Relaxed surfaces of WP (Pnma)

Miller indices refer to the conventional cell with roughly a = 5.7 Å, b = 3.2 Å, c = 6.2 Å. A slab's termination, or an adsorbate's site, needn't be the most stable one. Unless it was free, the lattice is the bulk crystal's, which may come from another functional.

A (011) slab (16 P and 16 W atoms), relaxed in r2SCAN:
32
Lattice="5.7335 0 0 0 7.0162 0 0 0 25.2478" pbc="T T F"
P 3.953 0.76 7.325
P 4.647 4.268 7.325
W 5.729 2.098 8.308
W 2.871 5.606 8.308
W 2.947 2.871 8.556
W 5.653 6.379 8.556
P 1.841 0.748 9.108
P 1.026 4.256 9.108
P 4.672 2.779 10.311
P 3.928 6.287 10.311
W 0.094 0.687 10.972
W 2.773 4.195 10.972
W 2.926 1.348 11.346
W 5.674 4.856 11.346
P 1.073 2.768 12.093
P 1.793 6.276 12.093
P 4.66 1.206 13.155
P 3.94 4.714 13.155
W 2.807 2.627 13.902
W 0.06 6.135 13.902
W 5.64 3.288 14.276
W 2.961 6.796 14.276
P 1.061 1.195 14.937
P 1.805 4.704 14.937
P 3.893 3.226 16.14
P 4.708 6.735 16.14
W 2.786 1.103 16.692
W 0.08 4.612 16.692
W 0.004 1.876 16.94
W 2.863 5.385 16.94
P 1.78 3.214 17.923
P 1.087 6.722 17.923

A (211) slab (24 P and 24 W atoms), relaxed in r2SCAN:
48
Lattice="7.0162 0 0 -3.042 8.1428 0 0 0 26.1907" pbc="T T F"
P 5.917 0.831 7.382
P 2.293 0.476 7.667
P -0.715 5.569 7.965
W 2 2.877 8.099
P 2.61 5.225 8.134
W 4.195 7.061 8.079
W -0.509 3.13 8.191
W 1.29 7.274 8.269
P 4.276 2.889 9.39
W 5.692 0.897 9.856
P 0.788 2.406 10.039
W 0.634 4.906 9.973
W 4.805 5.259 10.055
W 2.887 1.064 10.209
P -2.211 7.787 10.197
P 1.227 7.214 10.664
P 2.715 4.954 11.371
W 4.151 2.984 11.911
P -0.791 4.438 11.944
W -0.861 6.905 11.994
W 3.326 7.284 12.134
P 6.261 1.644 12.203
W 1.321 3.119 12.303
P 2.76 1.118 12.713
P 1.214 7.025 13.478
W 2.653 5.024 13.888
P -2.286 6.499 13.988
W 0.648 0.859 14.057
W 4.835 1.238 14.197
P 4.766 3.705 14.247
W -0.177 5.158 14.28
P 1.26 3.189 14.819
P 2.748 0.929 15.526
P 6.185 0.355 15.994
W 1.087 7.079 15.982
W -0.831 2.884 16.136
W 3.34 3.237 16.218
P 3.186 5.737 16.152
W -1.718 7.246 16.335
P -0.301 5.254 16.801
W 2.684 0.869 17.922
W 4.483 5.013 18
W -0.221 1.082 18.112
P 1.364 2.918 18.057
W 1.975 5.266 18.092
P 4.689 2.573 18.225
P 1.682 7.667 18.523
P -1.943 7.311 18.809

A (111) slab (20 P and 20 W atoms), relaxed in r2SCAN:
40
Lattice="6.5988 0 0 1.6172 6.8273 0 0 0 27.3951" pbc="T T F"
W 1.935 5.957 7.773
P 6.205 6.538 7.968
P 6.003 2.897 8.31
P 2.228 3.775 8.492
W 4.482 4.743 8.609
P 1.993 0.388 8.732
W 3.791 2 8.852
W 6.237 0.695 9.69
W 6.967 4.885 9.837
P 4.631 5.397 10.832
W 2.823 3.622 10.952
P 4.436 1.768 11.125
P 7.112 2.722 11.094
W 2.127 0.892 11.31
P 1.958 5.951 11.455
W 6.259 6.385 12.3
W 5.295 3.691 12.559
P 2.999 4.169 13.38
W 1.198 2.431 13.491
P 2.835 0.613 13.684
P 5.511 1.495 13.711
W 2.166 6.504 13.904
P 6.965 4.765 14.015
W 4.669 5.244 14.836
W 3.705 2.55 15.095
P 1.406 2.983 15.94
W 6.219 1.215 16.085
P 3.91 0.339 16.27
P 2.852 6.213 16.301
W 7.141 5.313 16.443
P 5.332 3.538 16.563
W 2.997 4.05 17.558
W 2.109 1.412 17.705
W 4.555 0.107 18.543
P 6.353 1.719 18.663
W 5.481 4.192 18.786
P 7.735 5.16 18.903
P 3.96 6.038 19.085
P 3.759 2.396 19.427
W 1.429 2.977 19.622

A (212) slab (24 P and 24 W atoms), relaxed in r2SCAN:
48
Lattice="8.4516 0 0 3.8895 7.7737 0 0 0 25.9002" pbc="T T F"
P 1.01 1.55 7.605
W 7.531 0.091 7.761
P 5.597 1.448 7.944
W 3.301 1.105 8.503
P 6.724 6.548 8.825
W 9.102 6.874 8.874
W 7.64 2.447 9.139
P 9.308 4.272 9.277
P 3.159 6.085 9.276
W 0.798 0.222 9.678
P 5.717 3.92 9.897
W 3.303 3.856 10.167
W 5.095 1.615 10.454
P 2.664 1.537 10.733
W 7.641 5.255 10.914
P 7.547 1.196 11.172
P 9.422 7.023 11.195
W 9.237 3.023 11.447
P 5.767 6.729 11.645
W 3.344 6.579 11.883
W 5.161 4.432 12.279
P 2.729 4.258 12.468
W 3.767 0.265 12.668
P 5.472 2.023 12.921
P 7.541 3.931 12.979
W 9.247 5.689 13.232
P 1.833 1.696 13.432
W 7.852 1.522 13.621
W 5.108 7.148 14.018
P 11.136 6.999 14.255
W 3.777 2.931 14.453
P 5.467 4.758 14.728
P 7.481 6.705 14.705
W 5.373 0.699 14.986
P 10.35 4.418 15.167
W 7.919 4.339 15.446
W 1.259 2.098 15.733
P 7.296 2.034 16.004
W 3.764 5.732 16.222
P 3.706 1.682 16.623
P 5.292 7.643 16.624
W 5.374 3.507 16.761
W 7.801 6.854 17.027
P 10.179 7.179 17.076
W 9.712 4.849 17.397
P 7.416 4.506 17.957
W 5.483 5.863 18.139
P 3.553 4.404 18.296

A (001) slab (12 P and 12 W atoms), relaxed in r2SCAN:
24
Lattice="3.2668 0 0 0 5.7335 0 0 0 32.5324" pbc="T T F"
P 0.817 1.179 7.408
W 2.45 2.88 8.242
W 2.45 5.695 8.833
P 0.817 3.932 9.675
P 2.45 1.821 10.453
W 0.817 0.097 11.188
W 0.817 2.955 12.02
P 2.45 4.679 12.729
P 0.817 1.061 13.575
W 2.45 2.789 14.335
W 2.45 5.656 15.101
P 0.817 3.927 15.849
P 2.45 1.806 16.683
W 0.817 0.077 17.431
W 0.817 2.944 18.198
P 2.45 4.673 18.957
P 0.817 1.054 19.804
W 2.45 2.779 20.512
W 2.45 5.637 21.344
P 0.817 3.912 22.079
P 2.45 1.802 22.858
W 0.817 0.038 23.699
W 0.817 2.853 24.291
P 2.45 4.554 25.124

A (021) slab (28 P and 28 W atoms), relaxed in r2SCAN:
56
Lattice="5.7335 0 0 0 12.8412 0 0 0 26.0101" pbc="T T F"
P 4.636 9.618 7.368
P 3.953 6.18 8.089
W 2.857 11.096 8.051
W 5.707 11.763 8.22
P 1.766 0.511 8.262
P 4.629 2.882 8.829
W 5.716 7.706 8.781
W 2.974 8.489 8.858
P 1.049 9.922 9.128
W 2.877 4.36 9.564
W 5.647 5.138 9.633
P 3.927 12.32 9.726
P 1.831 6.605 9.88
W 0.09 0.952 10.079
W 2.934 1.74 10.293
P 4.671 8.851 10.579
P 1.037 3.229 10.659
W 2.783 10.401 10.89
W 5.661 11.14 11.091
P 3.926 5.432 11.379
P 1.782 12.693 11.52
W 0.092 6.955 11.688
W 2.921 7.683 11.904
P 4.655 1.971 12.09
P 1.08 9.255 12.307
W 2.781 3.512 12.46
W 5.669 4.237 12.684
P 3.943 11.394 12.906
P 1.791 5.791 13.104
W 0.065 0.106 13.326
W 2.952 0.831 13.55
P 4.653 7.929 13.703
P 1.079 2.372 13.92
W 2.813 9.501 14.106
W 5.642 10.229 14.322
P 3.952 4.491 14.49
P 1.808 11.752 14.631
W 0.073 6.044 14.919
W 2.951 6.783 15.12
P 4.696 1.114 15.351
P 1.062 8.333 15.431
W 2.799 2.603 15.717
W 5.644 3.391 15.931
P 3.902 10.579 16.13
P 1.806 4.864 16.284
W 0.086 12.047 16.377
W 2.857 12.824 16.446
P 4.685 7.262 16.882
P 1.105 1.461 17.181
W 2.76 8.695 17.153
W 0.018 9.478 17.23
P 3.967 3.831 17.748
W 0.026 5.421 17.79
P 1.78 11.004 17.921
W 2.877 6.088 17.959
P 1.097 7.566 18.642
